Relaxed structures: Fm-3m VN(100) on Fm-3m ScN(100)

5 cells of VN(100) on 4 of ScN(100), with [031] along [011]; the film is strained by −1.7% and −1.7% in the plane and +1.2% along its normal. The learned potential PET-MAD placed the film on the substrate, for up to three pairs of terminations. DFT then relaxed up to 6 Å on each side of the interface, with the rest of the substrate held and the rest of the film rigid, and the same atoms of each slab alone.

The interface (70 N, 40 Sc and 30 V atoms), relaxed in r2SCAN+rVV10:
140
Lattice="6.3688 0 0 0 6.3688 0 0 0 48" pbc="T T F"
Sc 1.592 1.591 7.446
Sc 4.777 1.591 7.446
N 0 3.183 7.418
N 3.185 3.183 7.418
Sc 1.592 4.775 7.446
Sc 4.777 4.775 7.446
N 0 6.367 7.418
N 3.185 6.367 7.418
Sc 0.003 0 9.619
Sc 3.187 0 9.619
N 1.591 1.591 9.603
N 4.775 1.591 9.603
Sc 0.003 3.185 9.619
Sc 3.187 3.185 9.619
N 1.591 4.775 9.603
N 4.775 4.775 9.603
N 0 0 11.838
N 3.184 0 11.838
Sc 1.592 1.592 11.838
Sc 4.777 1.592 11.838
N 0 3.184 11.838
N 3.184 3.184 11.838
Sc 1.592 4.777 11.838
Sc 4.777 4.777 11.838
Sc 0 0 14.09
Sc 3.184 0 14.09
N 1.592 1.592 14.09
N 4.777 1.592 14.09
Sc 0 3.184 14.09
Sc 3.184 3.184 14.09
N 1.592 4.777 14.09
N 4.777 4.777 14.09
N 0 0 16.342
N 3.184 0 16.342
Sc 1.592 1.592 16.342
Sc 4.777 1.592 16.342
N 0 3.184 16.342
N 3.184 3.184 16.342
Sc 1.592 4.777 16.342
Sc 4.777 4.777 16.342
Sc 0 0 18.593
Sc 3.184 0 18.593
N 1.592 1.592 18.593
N 4.777 1.592 18.593
Sc 0 3.184 18.593
Sc 3.184 3.184 18.593
N 1.592 4.777 18.593
N 4.777 4.777 18.593
N 0 0 20.845
N 3.184 0 20.845
Sc 1.592 1.592 20.845
Sc 4.777 1.592 20.845
N 0 3.184 20.845
N 3.184 3.184 20.845
Sc 1.592 4.777 20.845
Sc 4.777 4.777 20.845
Sc 3.186 0.003 23.079
N 1.592 1.593 23.096
N 4.777 1.593 23.082
Sc 3.181 3.186 23.079
Sc 6.367 3.182 23.079
N 1.592 4.777 23.082
N 4.777 4.777 23.082
Sc 0.003 6.367 23.079
N 3.186 0.022 25.335
Sc 1.591 1.593 25.325
Sc 4.776 1.592 25.314
N 3.163 3.186 25.336
N 6.367 3.164 25.335
Sc 1.592 4.777 25.314
Sc 4.777 4.777 25.318
N 0.021 6.367 25.335
Sc 3.267 0.072 27.535
N 4.776 1.591 27.501
Sc 6.283 3.111 27.536
Sc 3.111 3.269 27.534
N 1.597 4.781 27.501
N 4.778 4.776 27.462
Sc 0.072 6.285 27.537
N 1.59 1.594 27.664
N 0.813 6.105 29.949
N 3.439 0.833 29.952
V 1.584 1.592 29.961
N 6.09 2.356 29.954
N 2.336 3.454 29.957
V 5.327 0.478 30.304
V 4.198 2.72 30.31
V 0.449 4.215 30.309
N 4.759 4.778 30.337
V 2.692 5.346 30.304
V 3.49 0.997 32.033
V 6.027 2.193 32.035
V 2.171 3.51 32.036
V 0.979 6.049 32.031
N 1.575 1.594 32.132
V 4.765 4.77 32.198
N 5.418 0.314 32.264
N 4.098 2.872 32.269
N 0.298 4.119 32.268
N 2.856 5.437 32.265
N 3.452 0.92 34.238
N 6.075 2.267 34.238
N 2.246 3.465 34.24
N 0.9 6.089 34.237
N 4.756 4.78 34.343
V 5.343 0.406 34.404
V 1.586 1.584 34.415
V 4.18 2.79 34.406
V 0.377 4.198 34.405
V 2.763 5.358 34.405
N 5.396 0.322 36.365
V 3.486 0.959 36.365
N 1.575 1.596 36.365
V 6.033 2.233 36.365
N 4.123 2.87 36.365
V 2.212 3.507 36.365
N 0.301 4.144 36.365
V 4.76 4.78 36.365
N 2.849 5.417 36.365
V 0.938 6.054 36.365
N 3.488 0.954 38.41
N 6.035 2.228 38.41
N 2.214 3.502 38.41
N 4.761 4.776 38.41
N 0.94 6.049 38.41
V 5.397 0.316 38.549
V 1.575 1.59 38.549
V 4.123 2.864 38.549
V 0.302 4.138 38.549
V 2.849 5.411 38.549
V 3.486 0.958 40.351
V 6.033 2.232 40.351
V 2.212 3.505 40.351
V 4.759 4.779 40.351
V 0.938 6.053 40.351
N 5.401 0.322 40.618
N 1.579 1.596 40.618
N 4.127 2.87 40.618
N 0.305 4.143 40.618
N 2.853 5.417 40.618

The strained slab of Fm-3m VN(100) alone (30 N and 30 V atoms), relaxed in r2SCAN+rVV10:
60
Lattice="6.3688 0 0 0 6.3688 0 0 0 24" pbc="T T F"
N 5.947 2.434 6.62
N 2.151 3.653 6.646
N 3.372 1.111 6.673
N 4.674 4.967 6.728
N 0.827 6.226 6.66
V 5.293 0.557 6.949
V 1.457 1.768 6.935
V 4.061 3.01 6.948
V 0.257 4.311 6.952
V 2.717 5.548 6.956
V 3.477 1.16 8.753
V 5.907 2.359 8.752
V 2.093 3.755 8.761
V 4.604 4.941 8.758
V 0.881 6.189 8.758
N 5.342 0.45 8.901
N 1.497 1.783 8.858
N 4.003 3.056 8.906
N 0.165 4.294 8.895
N 2.766 5.641 8.921
N 3.423 1.146 10.92
N 5.955 2.386 10.912
N 2.107 3.684 10.926
N 4.637 4.963 10.936
N 0.841 6.21 10.918
V 5.341 0.466 11.091
V 1.531 1.741 11.083
V 4.047 3.065 11.092
V 0.147 4.291 11.085
V 2.722 5.637 11.094
N 5.304 0.496 13.041
V 3.393 1.133 13.041
N 1.482 1.77 13.041
V 5.941 2.407 13.041
N 4.03 3.044 13.041
V 2.119 3.68 13.041
N 0.209 4.317 13.041
V 4.667 4.954 13.041
N 2.756 5.591 13.041
V 0.846 6.228 13.041
N 3.395 1.128 15.085
N 5.942 2.402 15.085
N 2.121 3.676 15.085
N 4.669 4.949 15.085
N 0.847 6.223 15.085
V 5.304 0.49 15.224
V 1.482 1.764 15.224
V 4.03 3.038 15.224
V 0.209 4.311 15.224
V 2.756 5.585 15.224
V 3.393 1.132 17.027
V 5.94 2.405 17.027
V 2.119 3.679 17.027
V 4.667 4.953 17.027
V 0.845 6.227 17.027
N 5.308 0.496 17.294
N 1.486 1.77 17.294
N 4.034 3.043 17.294
N 0.213 4.317 17.294
N 2.76 5.591 17.294
